Relaxed surfaces of CsCuCdS2 (I-4m2)

Miller indices refer to the conventional cell with roughly a = 4.2 Å, c = 14.1 Å. A slab's termination, or an adsorbate's site, needn't be the most stable one. Unless it was free, the lattice is the bulk crystal's, which may come from another functional.

A (114) slab (12 Cd, 12 Cs, 12 Cu and 24 S atoms), relaxed in r2SCAN with the first 22 atoms held:
60
Lattice="9.747 0 0 -3.5352 11.1952 0 0 0 30.0337" pbc="T T F"
Cs 4.444 4.481 12.741
Cs 2.677 10.079 12.741
S 1.088 3.421 13.659
S -0.68 9.019 13.659
Cu -0.429 1.403 13.879
Cd -1.313 4.202 13.879
Cu -2.197 7.001 13.879
Cd -3.081 9.8 13.879
S 6.917 2.184 14.099
S 5.15 7.782 14.099
Cs 3.56 1.124 15.017
Cs 1.793 6.722 15.017
S 0.204 0.064 15.935
S -1.564 5.662 15.935
Cd 7.55 0.845 16.155
Cu 6.666 3.644 16.155
Cd 5.783 6.443 16.155
Cu 4.899 9.242 16.155
S 4.266 4.425 16.374
S 2.498 10.023 16.374
Cs 0.909 3.365 17.292
Cs -0.859 8.963 17.292
Cs 9.535 0.262 7.814
S 4.197 4.27 8.48
S 2.763 10.323 8.601
S -1.429 9.11 9.345
S 0.218 3.342 9.387
Cd 2.079 5.033 9.43
Cd 0.484 10.724 9.454
Cs 5.419 7.257 9.617
Cu 3.681 2.635 9.716
Cu 2.26 8.558 9.661
Cs 6.867 2.159 10.408
Cu -0.734 4.707 10.735
Cu -2.476 10.221 10.855
S 1.882 6.959 11.026
S 3.56 1.203 11.298
Cd -0.565 7.774 11.428
Cd 1.142 2.13 11.481
S 9.278 0.096 11.887
S 7.554 5.747 11.883
S 7.446 2.565 18.143
S 5.614 8.249 18.16
Cd 4.976 3.342 18.569
Cd 3.103 8.94 18.589
S 3.563 1.166 18.744
S 1.561 6.873 19.008
Cu 5.143 6.436 19.148
Cu 6.691 0.918 19.298
Cs 0.196 0.109 19.666
Cu 2.611 2.266 20.304
Cs -1.412 5.081 20.355
Cu 0.348 7.977 20.381
Cd 2.491 5.129 20.542
S 4.983 4.919 20.642
Cd 0.613 10.771 20.64
S 3.105 10.466 20.69
S 1.217 3.293 21.517
S -1.058 9.144 21.453
Cs 5.385 8.202 22.174

A (105) slab (12 Cd, 12 Cs, 12 Cu and 24 S atoms), relaxed in r2SCAN with the first 22 atoms held:
60
Lattice="8.3015 0 0 -2.0754 12.6338 0 0 0 30.5858" pbc="T T F"
Cs 2.075 5.815 12.925
Cs 6.226 5.815 12.925
S 0 8.746 13.507
S 4.151 8.746 13.507
Cu 0 11.28 13.517
Cu 4.151 11.28 13.517
Cd 2.075 9.575 14.701
Cd 6.226 9.575 14.701
S 2.075 12.109 14.711
S 6.226 12.109 14.711
Cs 2.075 2.406 15.293
Cs 6.226 2.406 15.293
S 0 5.337 15.874
S 4.151 5.337 15.874
Cu 0 7.871 15.885
Cu 4.151 7.871 15.885
Cd 2.075 6.166 17.069
Cd 6.226 6.166 17.069
S 2.075 8.7 17.079
S 6.226 8.7 17.079
Cs 0 11.63 17.661
Cs 4.151 11.63 17.661
Cs 8.003 0.304 8.391
S 6.29 3.136 8.849
S 2.125 2.467 8.939
Cu 6.271 5.423 9.329
Cu 2.114 6.144 9.481
Cd 3.979 3.905 9.679
Cd 0.288 3.967 9.659
S -0.005 6.512 9.781
S 4.233 6.47 9.797
Cs 2.067 9.376 10.637
Cs 6.238 9.159 10.671
Cu 6.22 2.819 11.132
Cu 2.054 2.505 11.269
S -0.048 11.93 11.264
S 4.174 11.933 11.251
Cd 4.142 0.403 12.123
Cd -0.012 0.429 12.258
S -0.012 2.949 12.329
S 4.168 2.925 12.328
Cu 4.154 3.992 17.587
S 4.156 2.003 18.454
S 0.007 1.93 18.563
Cu -0.001 5.213 19.266
S 2.098 5.475 19.625
S 6.202 5.475 19.624
Cd 2.128 2.903 19.743
Cd 6.187 2.902 19.742
Cs -0.016 8.505 19.903
Cu 0.011 0.365 20.019
Cs 4.145 8.252 19.951
S 2.098 10.962 21.108
S 6.235 11.186 21.166
Cd 0.187 12.404 21.643
Cd 3.994 12.414 21.649
S 2.051 2.158 22.25
Cu 4.162 2.235 22.263
S 6.274 2.169 22.252
Cs 0.02 4.768 22.704

A (112) slab (6 Cd, 6 Cs, 6 Cu and 12 S atoms), relaxed in r2SCAN with the first 12 atoms held:
30
Lattice="5.8701 0 0 0 7.7812 0 0 0 31.5925" pbc="T T F"
S 2.935 7.558 12.53
S 0 2.469 13.626
Cu 1.468 0.569 14.437
Cd 4.403 0.569 14.437
Cs 2.935 4.46 14.437
S 0 6.45 15.248
S 2.935 1.362 16.345
Cs 0 3.353 17.155
Cd 1.468 7.243 17.155
Cu 4.403 7.243 17.155
S 2.935 5.343 17.966
S 0 0.255 19.063
S 0.032 4.608 7.777
Cs 3.038 6.797 8.07
Cu 1.528 3.948 9.128
Cd 4.752 2.965 9.162
S 5.83 0.731 9.65
S 2.889 3.611 10.737
Cu 4.312 0.694 11.166
Cd 1.372 1.684 11.607
Cs 0.029 5.552 11.807
Cs 2.964 2.261 19.785
Cd 4.307 6.129 19.985
Cu 1.377 7.119 20.427
S 5.824 4.202 20.855
S 2.895 7.082 21.943
Cd 1.817 4.848 22.43
Cu 4.463 3.865 22.465
Cs 0.103 1.016 23.523
S 2.967 3.204 23.816
